Relaxed structures from a DFT study of interstitial H near the interface of Si4O5N2 on Si(001)

They can include metastable forms and reference structures, such as a clean host or a free molecule. Learned potentials proposed many of the starting structures, and made any amorphous part.

A periodic cell (H7N22O54Si154, net moment 1 μB), relaxed in r2SCAN:
237
Lattice="11.5491 0 0 0 11.5491 0 -0.5436 -0.5228 28.8671" pbc="T T T"
O 10.913 7.294 0.165
O 3.304 11.328 0.322
O 0.396 11.355 0.299
Si 10.302 11.419 0.5
Si 9.3 3.844 0.57
O 5.149 6.026 0.591
Si 4.947 11.253 0.625
Si 2.198 3.56 0.656
Si 4.572 7.537 0.652
Si 5.199 3.285 0.829
Si 9.469 7.45 1.006
Si 2.271 7.591 1.01
Si 1.846 11.355 1.119
Si 9.56 1.791 1.812
O 5.552 8.074 1.839
Si 5.471 5.239 2.037
Si 1.789 5.53 2.017
Si 9.55 9.582 1.961
Si 5.485 1.458 2.136
Si 1.836 1.83 2.232
Si 9.377 5.518 2.228
Si 5.532 9.665 2.286
Si 1.815 9.425 2.374
Si 7.582 1.725 3.264
Si 11.351 1.863 3.411
Si 7.388 5.61 3.416
Si 11.402 5.563 3.426
Si 7.614 9.658 3.39
Si 3.644 5.567 3.501
Si 11.337 9.459 3.512
Si 3.695 1.729 3.629
Si 3.684 9.57 3.736
Si 7.492 3.656 4.733
Si 7.494 7.615 4.705
Si 7.579 -0.06 4.82
Si 11.352 7.503 4.811
Si 11.36 11.452 4.783
Si 3.692 3.694 4.909
Si 11.374 3.708 4.858
Si 3.693 7.518 4.871
Si 3.636 11.451 5.048
Si 9.404 7.539 6.136
Si 9.474 -0.099 6.193
Si 1.742 3.691 6.235
Si 5.634 3.684 6.209
Si 9.41 3.708 6.162
Si 1.731 7.541 6.186
Si 5.634 7.564 6.183
Si 5.649 11.434 6.219
Si 1.664 -0.107 6.254
Si 9.414 5.637 7.541
Si 1.705 9.482 7.536
Si 9.441 9.486 7.51
Si 1.719 1.79 7.61
Si 5.61 1.781 7.583
Si 9.45 1.802 7.57
Si 1.74 5.636 7.578
Si 5.64 5.636 7.55
Si 5.61 9.49 7.55
Si 3.671 1.768 8.924
Si 7.519 1.773 8.925
Si 3.692 5.643 8.918
Si 7.525 5.64 8.946
Si 11.35 5.642 8.926
Si 3.644 9.505 8.874
Si 7.531 9.499 8.905
Si 11.354 9.496 8.904
Si 11.363 1.794 8.958
Si 3.653 -0.155 10.284
Si -0.18 -0.146 10.308
Si 7.504 -0.139 10.3
Si -0.175 3.709 10.298
Si 3.677 3.692 10.269
Si 7.51 3.688 10.264
Si -0.178 7.599 10.273
Si 3.656 7.605 10.26
Si 7.523 7.593 10.277
Si 5.597 3.692 11.63
Si 9.424 3.651 11.602
Si 9.455 7.621 11.621
Si 5.579 7.663 11.616
Si 1.758 -0.153 11.688
Si 5.558 -0.153 11.663
Si 9.433 -0.117 11.651
Si 1.766 3.684 11.653
Si 1.742 7.57 11.66
Si 9.471 5.618 12.821
Si 5.544 5.697 12.855
Si 5.567 1.764 13.019
Si 1.756 5.614 12.993
Si 9.41 9.537 13.03
Si 1.746 1.773 13.067
Si 9.443 1.778 13.053
Si 1.797 9.476 13.078
Si 5.603 9.529 13.117
Si 7.526 5.776 14.044
Si -0.239 5.442 14.237
Si 3.704 5.677 14.329
Si -0.2 9.509 14.335
Si -0.184 1.742 14.449
Si 7.485 1.729 14.385
Si 3.68 1.815 14.44
Si 3.701 9.467 14.541
Si 7.551 9.639 14.513
Si 7.351 3.861 15.289
Si 11.19 7.451 15.363
Si 7.547 7.558 15.579
Si -0.196 -0.207 15.815
Si 3.733 -0.094 15.829
Si 3.654 3.804 15.757
Si -0.251 3.642 15.863
Si 3.847 7.474 15.887
H 1.071 7.178 15.988
Si 7.619 -0.011 16.065
Si 9.078 3.859 16.759
Si 5.657 4.443 16.808
Si 9.45 7.097 16.803
Si 5.843 6.788 16.944
Si 1.742 0.165 17.034
H 1.716 1.662 17.05
Si 1.756 4.322 17.086
Si 2.095 6.697 17.193
Si 5.579 -0.045 17.323
N 9.291 5.434 17.419
Si 9.675 -0.042 17.491
O 8.315 2.758 17.791
O 1.395 7.795 18.22
O 5.363 10.102 18.216
N 5.655 1.336 18.446
O 6.056 3.947 18.359
N 9.787 7.632 18.431
O 6.312 6.972 18.508
O 9.475 10.226 18.471
O 10.243 1.108 18.55
Si 6.912 2.591 18.619
O 1.974 3.617 18.556
Si 9.716 6 18.956
Si 1.844 -0.074 19.372
Si 9.39 8.931 19.438
O 11.143 5.424 19.463
N 3.561 -0.119 19.627
O 3.413 8.655 19.574
Si 4.429 9.925 19.561
Si 1.804 8.354 19.692
Si 4.544 1.305 19.81
Si 7.149 7.049 19.896
N 1.045 1.45 19.985
N 7.804 8.653 20.028
Si 10.866 1.302 20.056
O 7.415 2.305 20.122
Si 1.922 3.001 20.053
N 8.497 5.912 20.131
N 1.176 9.966 20.052
N 3.486 2.501 20.596
O 1.355 7.085 20.688
O 7.565 -0.316 20.814
Si 0.449 5.68 20.826
O 10.372 9.008 20.782
O 5.415 9.69 20.82
O 10.592 -0.028 20.926
O 10.152 2.489 20.907
H 6.148 6.814 20.936
O 1.328 4.272 20.978
Si 7.019 9.732 21.08
Si 7.057 1.17 21.248
Si -0.102 10.178 21.193
N 5.378 1.142 21.36
Si 9.017 5.634 21.739
N 10.752 5.853 22.037
H 2.923 0.491 22.11
Si 3.889 1.592 22.093
O 8.621 4.145 22.232
Si 9.257 2.664 22.273
O 8.006 1.637 22.47
O 8.101 6.687 22.563
O 7.319 9.264 22.615
O 0.554 10.367 22.675
Si 7.232 7.808 23.326
O 5.644 7.421 23.372
O 10.185 2.451 23.569
O 3.951 2.043 23.66
Si 10.962 6.156 23.724
H 1.245 4.71 23.751
O 10.802 7.743 24.07
Si 1.013 10.889 24.169
H 7.075 4.377 24.34
N 0.864 5.458 24.315
O 3.229 8.09 24.338
O 2.519 -0.071 24.384
O 9.648 5.531 24.465
O 0.059 0.554 24.629
Si 4.708 7.511 24.691
Si 3.585 1.038 24.929
Si 10.492 1.671 24.946
N 7.838 7.745 24.928
N 0.879 9.483 25.13
N 7.109 4.949 25.172
Si 8.385 6.082 25.325
Si 10.906 8.753 25.343
O 4.92 0.271 25.428
O 4.6 6.026 25.377
O 9.791 9.916 25.43
Si 2.199 8.502 25.546
O 9.211 0.924 25.601
N 5.38 8.62 25.823
O 11.005 2.787 25.983
Si 1.351 5.549 25.97
Si 7.061 8.831 26.039
N 7.275 10.553 26.026
O 3.031 1.949 26.145
Si 5.733 5.144 26.17
O 1.812 7.077 26.219
Si 8.903 11.018 26.241
O 2.479 4.469 26.398
Si 5.937 -0.08 26.66
O 10.879 7.913 26.72
O 2.961 9.382 26.656
N 5.098 3.671 26.796
Si 3.404 3.288 27.02
N 0.007 5.257 27.014
N 8.87 6.152 26.95
Si 4.455 9.104 27.174
O 6.496 1.299 27.308
Si -0.392 3.617 27.354
O 6.293 6.035 27.419
Si 10.459 6.511 27.429
O 7.455 8.382 27.557
O 9.228 11.014 27.834
Si 6.082 2.754 27.931
N 5.102 10.54 27.884
Si 7.625 6.795 27.952
O 0.728 2.83 28.201
O 4.376 7.889 28.22
O 9.894 3.597 28.328
O 7.435 3.452 28.476
H 1.208 7.317 28.523
N 3.193 2.99 28.735

A periodic cell (H7N22O54Si154, charge -1), relaxed in r2SCAN:
237
Lattice="11.5491 0 0 0 11.5491 0 -0.5436 -0.5228 28.8671" pbc="T T T"
O 10.91 7.277 0.161
O 3.309 11.33 0.32
O 0.398 11.352 0.297
Si 10.303 11.414 0.496
Si 2.199 3.556 0.64
Si 9.3 3.841 0.566
O 5.154 6.022 0.591
Si 4.952 11.25 0.617
Si 4.579 7.534 0.651
Si 5.199 3.28 0.816
Si 9.465 7.444 0.995
Si 2.277 7.59 1.005
Si 1.85 11.354 1.114
Si 9.565 1.788 1.807
O 5.549 8.068 1.848
Si 5.473 5.231 2.034
Si 1.796 5.526 2.01
Si 9.556 9.576 1.954
Si 5.491 1.456 2.128
Si 1.842 1.83 2.225
Si 9.376 5.515 2.224
Si 5.537 9.664 2.282
Si 1.824 9.425 2.37
Si 7.587 1.722 3.258
Si 11.358 1.861 3.404
Si 7.39 5.604 3.415
Si 11.406 5.561 3.417
Si 7.62 9.654 3.383
Si 3.65 5.561 3.499
Si 11.344 9.458 3.505
Si 3.702 1.727 3.623
Si 3.692 9.572 3.735
Si 7.5 3.651 4.731
Si 7.502 7.612 4.699
Si 7.587 -0.064 4.813
Si 11.362 7.502 4.802
Si 11.368 11.451 4.776
Si 3.703 3.689 4.91
Si 11.384 3.706 4.851
Si 3.702 7.517 4.867
Si 3.645 11.453 5.048
Si 9.414 7.539 6.126
Si 1.671 -0.107 6.249
Si 9.483 -0.1 6.186
Si 1.75 3.687 6.231
Si 5.648 3.677 6.212
Si 9.422 3.704 6.155
Si 1.74 7.54 6.18
Si 5.644 7.562 6.179
Si 5.662 11.432 6.218
Si 5.656 5.633 7.547
Si 9.431 5.636 7.527
Si 1.713 9.481 7.53
Si 5.623 9.488 7.549
Si 9.452 9.485 7.502
Si 1.729 1.788 7.61
Si 5.632 1.774 7.592
Si 9.463 1.799 7.565
Si 1.751 5.635 7.571
Si 3.685 1.763 8.92
Si 7.546 1.77 8.94
Si 3.704 5.644 8.909
Si 7.549 5.641 8.934
Si 11.361 5.641 8.92
Si 3.653 9.506 8.867
Si 7.548 9.499 8.904
Si 11.362 9.495 8.9
Si 11.37 1.789 8.957
Si 3.666 7.606 10.25
Si -0.168 -0.152 10.311
Si 3.666 -0.158 10.282
Si 7.537 -0.15 10.315
Si -0.166 3.708 10.292
Si 3.692 3.691 10.257
Si 7.541 3.701 10.265
Si -0.168 7.596 10.268
Si 7.548 7.589 10.27
Si 1.778 3.673 11.635
Si 5.617 3.71 11.61
Si 9.449 3.658 11.62
Si 9.473 7.619 11.63
Si 5.598 7.67 11.592
Si 1.77 -0.159 11.686
Si 5.578 -0.147 11.654
Si 9.465 -0.141 11.687
Si 1.751 7.574 11.653
Si 9.492 5.628 12.848
Si 5.542 5.714 12.841
Si 5.592 1.788 12.988
Si 1.755 5.603 12.964
Si 1.754 1.77 13.058
Si 9.458 1.777 13.062
Si 1.806 9.475 13.082
Si 5.637 9.527 13.092
Si 9.46 9.506 13.079
Si 7.519 5.792 14.039
Si -0.208 5.454 14.269
Si 3.695 5.696 14.306
Si 7.49 1.737 14.382
Si 3.708 1.838 14.396
Si -0.147 9.448 14.415
Si -0.171 1.715 14.455
Si 3.738 9.466 14.499
Si 7.565 9.646 14.517
Si 7.322 3.877 15.281
Si -0.119 7.387 15.542
Si 7.532 7.564 15.589
Si 3.822 -0.078 15.736
Si 3.605 3.819 15.726
Si -0.133 -0.214 15.84
Si -0.267 3.619 15.854
Si 3.73 7.497 15.878
Si 7.657 0.002 16.069
Si 9.047 3.872 16.759
Si 5.603 4.458 16.789
Si 9.487 7.098 16.784
Si 5.778 6.811 16.942
Si 1.872 0.127 16.958
H 1.821 1.634 17.011
Si 1.684 6.888 16.954
Si 1.712 4.384 17.073
Si 5.596 -0.04 17.308
N 9.292 5.441 17.414
Si 9.711 -0.017 17.52
O 8.227 2.805 17.766
O 5.344 10.117 18.193
O 5.978 3.962 18.341
O 1.368 7.783 18.291
N 5.618 1.338 18.427
N 9.769 7.644 18.421
O 6.295 6.962 18.495
O 9.41 10.238 18.457
O 10.041 1.205 18.578
Si 6.843 2.609 18.614
O 2.022 3.775 18.565
H 0.179 -0.255 18.818
Si 9.709 6.015 18.954
Si 1.653 -0.114 19.275
Si 9.374 8.947 19.43
O 11.136 5.445 19.469
O 3.463 8.598 19.514
Si 4.381 9.945 19.533
N 3.477 -0.129 19.596
Si 1.858 8.319 19.746
Si 4.475 1.265 19.781
N 1.043 1.557 19.913
Si 7.134 7.056 19.882
Si 10.891 1.275 20.001
Si 1.925 3.045 20.029
N 7.784 8.657 20.016
O 7.347 2.339 20.118
N 8.485 5.92 20.124
N 1.285 9.871 20.204
N 3.489 2.526 20.568
O 1.407 7.034 20.727
O 7.545 -0.305 20.796
Si 0.456 5.678 20.831
O 10.349 9.028 20.769
O 5.387 9.709 20.791
O 10.143 2.452 20.893
H 6.136 6.814 20.925
O 10.659 -0.017 20.959
O 1.327 4.283 20.999
Si 6.986 9.745 21.052
Si 7.012 1.177 21.227
Si -0.075 10.155 21.202
N 5.334 1.105 21.341
Si 9.011 5.625 21.727
N 10.744 5.863 22.033
H 2.842 0.544 22.092
Si 3.855 1.601 22.058
Si 9.249 2.637 22.236
O 8.634 4.135 22.22
O 7.968 1.644 22.449
O 8.09 6.668 22.567
O 7.29 9.26 22.591
O 0.492 10.333 22.734
Si 7.22 7.807 23.302
O 5.632 7.413 23.369
O 3.947 2.037 23.64
O 10.156 2.421 23.557
H 1.286 4.756 23.718
Si 10.959 6.156 23.714
O 10.803 7.74 24.083
Si 1 10.884 24.182
H 7.076 4.377 24.329
N 0.86 5.457 24.311
O 3.22 8.09 24.349
O 2.515 -0.084 24.384
O 9.652 5.529 24.469
O 0.067 0.56 24.671
Si 4.701 7.51 24.686
Si 3.582 1.034 24.902
Si 10.48 1.667 24.936
N 7.83 7.746 24.911
N 7.107 4.95 25.162
N 0.877 9.486 25.168
Si 8.383 6.086 25.307
O 4.916 0.269 25.42
O 4.594 6.026 25.378
Si 10.907 8.751 25.35
O 9.785 9.908 25.438
O 9.204 0.921 25.608
Si 2.194 8.499 25.561
N 5.378 8.618 25.818
O 10.978 2.795 25.974
Si 1.348 5.545 25.961
Si 7.06 8.83 26.023
N 7.272 10.552 26.02
O 3.036 1.944 26.13
Si 5.733 5.143 26.159
O 1.813 7.069 26.23
Si 8.899 11.014 26.239
O 2.477 4.465 26.392
Si 5.934 -0.081 26.646
O 10.876 7.913 26.731
O 2.963 9.368 26.676
N 5.1 3.67 26.788
N 8.865 6.152 26.938
Si 3.405 3.281 27.002
N 0.005 5.254 27.008
Si 4.463 9.099 27.173
O 6.493 1.296 27.3
Si -0.398 3.616 27.342
O 6.291 6.028 27.414
Si 10.454 6.504 27.421
O 7.453 8.38 27.544
O 9.221 11.008 27.836
Si 6.083 2.752 27.919
Si 7.623 6.794 27.938
N 5.106 10.539 27.88
O 0.724 2.826 28.189
O 4.4 7.888 28.227
O 9.899 3.603 28.334
O 7.437 3.445 28.47
H 1.207 7.316 28.522
N 3.194 2.984 28.722

A periodic cell (H7N22O54Si154, charge -1), relaxed in r2SCAN:
237
Lattice="11.5491 0 0 0 11.5491 0 -0.5436 -0.5228 28.8671" pbc="T T T"
O 10.898 7.295 0.149
O 0.383 11.345 0.288
O 3.292 11.319 0.314
Si 10.288 11.415 0.488
Si 2.185 3.555 0.636
Si 9.286 3.842 0.565
O 5.137 6.022 0.582
Si 4.559 7.533 0.642
Si 4.936 11.25 0.616
Si 5.187 3.283 0.814
Si 9.455 7.445 0.992
Si 2.26 7.583 1.006
Si 1.834 11.347 1.11
Si 9.549 1.785 1.802
O 5.545 8.07 1.824
Si 5.459 5.233 2.029
Si 1.778 5.518 2.01
Si 9.539 9.576 1.951
Si 5.475 1.456 2.122
Si 1.825 1.824 2.218
Si 9.36 5.515 2.222
Si 5.524 9.66 2.277
Si 1.807 9.418 2.369
Si 7.572 1.715 3.256
Si 11.342 1.853 3.402
Si 7.374 5.599 3.414
Si 11.389 5.551 3.418
Si 7.604 9.646 3.384
Si 3.634 5.552 3.495
Si 11.326 9.447 3.503
Si 3.685 1.719 3.619
Si 3.678 9.559 3.73
Si 7.484 3.642 4.73
Si 7.485 7.603 4.701
Si 7.571 -0.072 4.813
Si 11.343 7.49 4.803
Si 11.353 11.44 4.774
Si 3.687 3.679 4.908
Si 11.366 3.695 4.852
Si 3.685 7.505 4.865
Si 3.631 11.442 5.042
Si 9.396 7.521 6.13
Si 1.734 3.674 6.231
Si 5.631 3.663 6.212
Si 9.403 3.691 6.159
Si 1.723 7.525 6.18
Si 5.626 7.546 6.18
Si 1.657 11.427 6.246
Si 5.646 11.419 6.218
Si 9.468 11.433 6.185
Si 9.409 5.619 7.538
Si 1.698 9.466 7.529
Si 5.605 9.472 7.547
Si 9.437 9.467 7.503
Si 1.713 1.772 7.608
Si 5.616 1.759 7.594
Si 9.446 1.781 7.566
Si 1.734 5.62 7.574
Si 5.637 5.617 7.551
Si 3.667 1.742 8.921
Si 7.531 1.747 8.941
Si 3.686 5.624 8.915
Si 7.524 5.619 8.948
Si 11.345 5.623 8.925
Si 3.637 9.485 8.868
Si 7.529 9.474 8.9
Si 11.348 9.473 8.901
Si 11.355 1.769 8.957
Si -0.184 -0.173 10.31
Si 3.646 -0.182 10.285
Si 7.516 -0.179 10.312
Si -0.181 3.685 10.294
Si 3.674 3.667 10.261
Si 7.523 3.67 10.276
Si -0.181 7.577 10.275
Si 3.649 7.587 10.255
Si 7.527 7.573 10.28
Si 9.438 3.643 11.627
Si 1.761 3.652 11.642
Si 5.595 3.669 11.62
Si 5.576 7.647 11.606
Si 9.456 7.596 11.634
Si 1.75 -0.19 11.693
Si 5.558 -0.181 11.656
Si 9.445 -0.178 11.678
Si 1.74 7.549 11.663
Si 5.534 5.678 12.837
Si 9.501 5.612 12.862
Si 5.556 1.738 13.005
Si 9.433 1.74 13.042
Si 1.746 5.578 12.975
Si 1.736 1.741 13.059
Si 1.778 9.447 13.098
Si 5.6 9.508 13.115
Si 9.457 9.48 13.087
Si 7.516 5.767 14.029
Si -0.203 5.471 14.295
Si 3.698 5.658 14.301
Si -0.203 1.679 14.431
Si 7.471 1.717 14.372
Si 3.673 1.793 14.43
Si -0.164 9.346 14.444
Si 3.698 9.427 14.536
Si 7.549 9.609 14.51
Si 7.317 3.853 15.276
Si 7.554 7.532 15.583
Si 3.599 3.788 15.733
Si 0.01 7.336 15.665
Si -0.193 -0.267 15.801
Si 3.717 -0.12 15.814
Si -0.275 3.582 15.811
Si 3.727 7.437 15.873
Si 7.61 -0.02 16.049
Si 9.066 3.856 16.727
Si 9.53 7.089 16.745
Si 5.61 4.446 16.785
Si 5.785 6.801 16.914
Si 1.728 0.162 17.028
H 1.715 1.658 17.008
Si 1.67 4.349 17.022
Si 1.878 6.808 17.244
Si 5.564 -0.037 17.307
N 9.276 5.426 17.39
Si 9.674 -0.04 17.468
O 8.299 2.759 17.768
O 1.226 8.098 18.165
O 5.345 10.127 18.224
O 6.039 3.962 18.337
N 5.64 1.355 18.422
H 2.762 6.359 18.428
N 9.719 7.636 18.41
O 10.234 1.119 18.528
O 1.954 3.645 18.501
O 6.267 6.982 18.484
O 9.44 10.246 18.464
Si 6.896 2.607 18.592
Si 9.661 6.008 18.924
Si 1.818 -0.019 19.372
O 11.096 5.449 19.44
Si 9.357 8.942 19.414
N 3.54 -0.069 19.614
O 3.36 8.72 19.574
Si 4.393 9.966 19.556
Si 1.74 8.446 19.653
Si 4.524 1.348 19.78
Si 7.108 7.065 19.864
Si 10.845 1.345 20.033
N 1.02 1.51 19.97
Si 1.904 3.061 20.004
N 7.769 8.667 20.017
O 7.397 2.323 20.099
N 8.452 5.918 20.113
N 1.155 10.06 20.098
N 3.466 2.551 20.566
O 1.285 7.159 20.639
O 7.534 -0.298 20.81
Si 0.424 5.736 20.777
O 10.336 9.058 20.761
O 5.379 9.721 20.82
O 10.553 0.037 20.934
O 10.123 2.537 20.878
O 1.319 4.338 20.936
H 6.116 6.833 20.916
Si 6.984 9.749 21.064
Si 7.031 1.194 21.225
Si -0.15 10.235 21.19
N 5.351 1.183 21.338
Si 8.995 5.651 21.712
N 10.731 5.879 22.011
H 2.878 0.547 22.085
Si 3.86 1.634 22.059
Si 9.236 2.684 22.25
O 8.607 4.169 22.237
O 7.981 1.663 22.449
O 8.086 6.699 22.556
O 7.289 9.279 22.604
O 0.467 10.4 22.698
Si 7.213 7.822 23.306
O 5.626 7.425 23.362
O 10.166 2.442 23.545
O 3.933 2.059 23.64
H 1.296 4.797 23.692
Si 10.945 6.17 23.695
O 10.784 7.756 24.056
Si 0.981 10.907 24.169
H 7.061 4.394 24.316
N 0.845 5.471 24.298
O 3.211 8.094 24.331
O 2.497 -0.06 24.362
O 9.643 5.544 24.458
O 0.05 0.576 24.672
Si 4.692 7.515 24.678
Si 3.566 1.048 24.9
Si 10.462 1.683 24.935
N 7.819 7.754 24.913
N 0.863 9.493 25.127
N 7.098 4.956 25.155
Si 8.373 6.093 25.304
Si 10.89 8.762 25.328
O 4.897 0.274 25.411
O 4.585 6.029 25.364
O 9.773 9.925 25.419
Si 2.181 8.509 25.537
O 9.18 0.931 25.585
N 5.362 8.621 25.814
O 10.948 2.81 25.975
Si 1.335 5.556 25.95
Si 7.044 8.834 26.026
N 7.255 10.556 26.015
O 3.017 1.956 26.124
Si 5.722 5.147 26.152
O 1.799 7.083 26.212
Si 8.883 11.024 26.228
O 2.465 4.477 26.383
Si 5.914 -0.079 26.642
O 2.945 9.386 26.648
O 10.861 7.922 26.707
N 5.086 3.675 26.781
N 8.854 6.159 26.933
Si 3.39 3.292 27
N -0.007 5.266 26.997
Si 4.439 9.104 27.164
O 6.473 1.299 27.29
Si -0.411 3.63 27.343
O 6.279 6.034 27.406
Si 10.443 6.518 27.411
O 7.437 8.383 27.545
O 9.214 11.019 27.821
Si 6.069 2.756 27.915
Si 7.611 6.797 27.938
N 5.086 10.54 27.872
O 0.718 2.835 28.173
O 4.358 7.888 28.21
O 9.896 3.62 28.345
O 7.432 3.441 28.453
H 1.198 7.306 28.518
N 3.182 2.988 28.717

A periodic cell (H7N22O54Si154, charge -1), relaxed in r2SCAN:
237
Lattice="11.5491 0 0 0 11.5491 0 -0.5436 -0.5228 28.8671" pbc="T T T"
O 10.917 7.295 0.155
O 3.304 11.331 0.31
O 0.397 11.36 0.284
Si 10.303 11.423 0.49
Si 9.301 3.843 0.558
O 5.146 6.027 0.581
Si 4.571 7.539 0.643
Si 4.947 11.256 0.614
Si 2.197 3.562 0.65
Si 5.195 3.285 0.82
Si 9.473 7.452 0.998
Si 2.272 7.593 1.004
Si 1.846 11.358 1.108
Si 9.563 1.792 1.803
O 5.557 8.077 1.824
Si 5.471 5.24 2.028
Si 1.793 5.531 2.013
Si 9.555 9.586 1.951
Si 5.486 1.458 2.127
Si 1.838 1.831 2.225
Si 9.381 5.518 2.217
Si 5.535 9.668 2.275
Si 1.817 9.43 2.365
Si 7.585 1.726 3.255
Si 11.354 1.864 3.405
Si 7.391 5.61 3.405
Si 11.404 5.564 3.42
Si 7.617 9.659 3.378
Si 3.649 5.566 3.496
Si 11.34 9.463 3.505
Si 3.697 1.728 3.623
Si 3.687 9.574 3.725
Si 7.497 3.656 4.725
Si 7.499 7.617 4.693
Si 7.584 -0.061 4.81
Si 11.355 7.506 4.803
Si 11.363 11.454 4.777
Si 3.697 3.693 4.905
Si 11.378 3.709 4.852
Si 3.696 7.522 4.861
Si 3.64 11.452 5.043
Si 9.407 7.541 6.128
Si 1.668 -0.106 6.248
Si 9.477 -0.099 6.187
Si 1.746 3.691 6.23
Si 5.643 3.682 6.202
Si 9.414 3.708 6.156
Si 1.735 7.543 6.177
Si 5.639 7.569 6.169
Si 5.657 11.434 6.212
Si 5.647 5.64 7.532
Si 9.419 5.639 7.534
Si 1.708 9.482 7.53
Si 5.616 9.49 7.545
Si 9.444 9.486 7.505
Si 1.723 1.79 7.608
Si 5.624 1.778 7.58
Si 9.455 1.802 7.565
Si 1.744 5.639 7.569
Si 3.682 1.767 8.912
Si 7.531 1.774 8.931
Si 3.702 5.644 8.9
Si 7.526 5.644 8.932
Si 11.355 5.64 8.921
Si 3.649 9.509 8.867
Si 7.537 9.501 8.904
Si 11.357 9.497 8.9
Si 11.364 1.791 8.956
Si 3.681 3.694 10.249
Si 3.663 7.603 10.245
Si 3.656 -0.151 10.279
Si -0.175 -0.15 10.311
Si 7.524 -0.143 10.309
Si -0.175 3.708 10.294
Si 7.519 3.7 10.258
Si -0.173 7.597 10.268
Si 7.531 7.591 10.272
Si 9.425 3.65 11.604
Si 1.778 3.655 11.633
Si 5.597 3.698 11.612
Si 1.754 7.566 11.648
Si 9.46 7.617 11.623
Si 5.583 7.673 11.607
Si 1.765 -0.136 11.687
Si 5.566 -0.143 11.653
Si 9.45 -0.116 11.674
Si 9.485 5.618 12.832
Si 5.539 5.704 12.841
Si 5.564 1.777 13.007
Si 1.747 5.586 12.954
Si 9.441 9.523 13.047
Si 1.683 1.774 13.086
Si 9.497 1.789 13.064
Si 1.813 9.481 13.054
Si 5.615 9.542 13.11
Si 7.52 5.784 14.036
Si 7.499 1.748 14.348
Si -0.219 5.393 14.251
Si 3.692 5.675 14.299
Si -0.152 9.371 14.328
Si 3.661 1.822 14.409
Si -0.2 1.523 14.512
Si 3.707 9.473 14.528
Si 7.561 9.645 14.509
Si 7.341 3.869 15.286
Si -0.122 7.332 15.484
Si 7.531 7.562 15.581
Si 3.615 3.805 15.737
Si 3.745 -0.075 15.815
Si -0.265 3.535 15.776
Si 3.727 7.473 15.865
Si 7.645 0.02 16.037
Si -0.111 10.712 16.225
Si 9.096 3.866 16.737
Si 5.629 4.448 16.795
Si 9.497 7.1 16.758
H 1.581 1.689 16.924
Si 1.678 6.843 16.907
Si 5.779 6.803 16.938
Si 1.757 0.211 17.025
Si 1.679 4.341 17.029
H 0.019 9.502 17.164
Si 5.601 -0.031 17.307
N 9.3 5.442 17.402
Si 9.655 -0.078 17.527
O 8.319 2.779 17.784
O 5.377 10.13 18.228
O 6.05 3.961 18.35
O 1.401 7.734 18.263
N 5.661 1.353 18.434
N 9.735 7.664 18.41
O 10.239 1.109 18.548
O 1.974 3.704 18.532
O 6.277 6.981 18.503
Si 6.918 2.608 18.605
O 9.246 10.298 18.588
Si 9.695 6.029 18.934
Si 1.862 -0.034 19.349
Si 9.33 8.94 19.448
O 11.132 5.482 19.456
N 3.572 -0.095 19.649
O 3.414 8.679 19.553
Si 4.43 9.949 19.561
Si 1.808 8.368 19.68
Si 4.549 1.332 19.794
Si 7.111 7.026 19.893
Si 10.872 1.326 20.04
N 1.048 1.499 19.964
Si 1.921 3.05 20.017
N 1.182 9.993 20.028
O 7.42 2.304 20.11
N 8.481 5.909 20.116
N 7.768 8.617 20.085
N 3.486 2.541 20.567
O 1.351 7.127 20.72
O 7.54 -0.32 20.849
Si 0.445 5.721 20.812
O 10.359 9.032 20.763
O 5.39 9.696 20.84
O 10.616 0.005 20.932
O 10.151 2.51 20.896
H 6.114 6.742 20.928
O 1.327 4.314 20.96
Si 6.991 9.729 21.104
Si 7.05 1.181 21.242
Si -0.1 10.192 21.162
N 5.37 1.181 21.355
Si 9.011 5.641 21.719
N 10.743 5.866 22.027
H 2.891 0.548 22.093
Si 3.876 1.632 22.069
O 8.618 4.157 22.232
Si 9.254 2.676 22.258
O 8.003 1.652 22.463
O 8.098 6.69 22.56
O 7.291 9.273 22.647
O 0.555 10.355 22.656
Si 7.226 7.804 23.324
O 5.64 7.401 23.37
O 3.942 2.062 23.648
O 10.18 2.459 23.559
H 1.272 4.751 23.716
Si 10.954 6.159 23.711
O 10.791 7.745 24.065
Si 1.012 10.886 24.142
H 7.075 4.377 24.337
N 0.857 5.463 24.303
O 3.226 8.086 24.332
O 2.518 -0.068 24.365
O 9.649 5.531 24.468
O 0.054 0.55 24.607
Si 4.705 7.507 24.686
Si 3.581 1.045 24.906
Si 10.493 1.67 24.927
N 7.832 7.741 24.927
N 0.877 9.484 25.117
N 7.108 4.948 25.17
Si 8.384 6.082 25.32
Si 10.904 8.756 25.334
O 4.918 0.278 25.41
O 4.596 6.027 25.381
O 9.787 9.916 25.425
Si 2.194 8.502 25.535
O 9.212 0.926 25.589
N 5.376 8.622 25.814
O 11.015 2.779 25.971
Si 1.347 5.549 25.956
Si 7.058 8.832 26.031
N 7.272 10.556 26.017
O 3.03 1.948 26.134
Si 5.732 5.144 26.167
O 1.811 7.076 26.212
Si 8.9 11.021 26.232
O 2.475 4.468 26.386
Si 5.932 -0.077 26.644
O 2.956 9.383 26.645
O 10.88 7.915 26.712
N 5.095 3.672 26.789
N 8.868 6.155 26.946
Si 3.401 3.287 27.009
N 0.003 5.256 27
Si 4.451 9.106 27.164
O 6.492 1.301 27.294
Si -0.393 3.615 27.339
O 6.294 6.035 27.416
Si 10.459 6.512 27.419
O 7.45 8.385 27.551
O 9.225 11.019 27.825
Si 6.078 2.753 27.924
Si 7.625 6.799 27.948
N 5.097 10.544 27.87
O 0.723 2.834 28.196
O 4.372 7.891 28.209
O 9.886 3.591 28.304
O 7.431 3.45 28.47
H 1.211 7.313 28.515
N 3.19 2.99 28.724
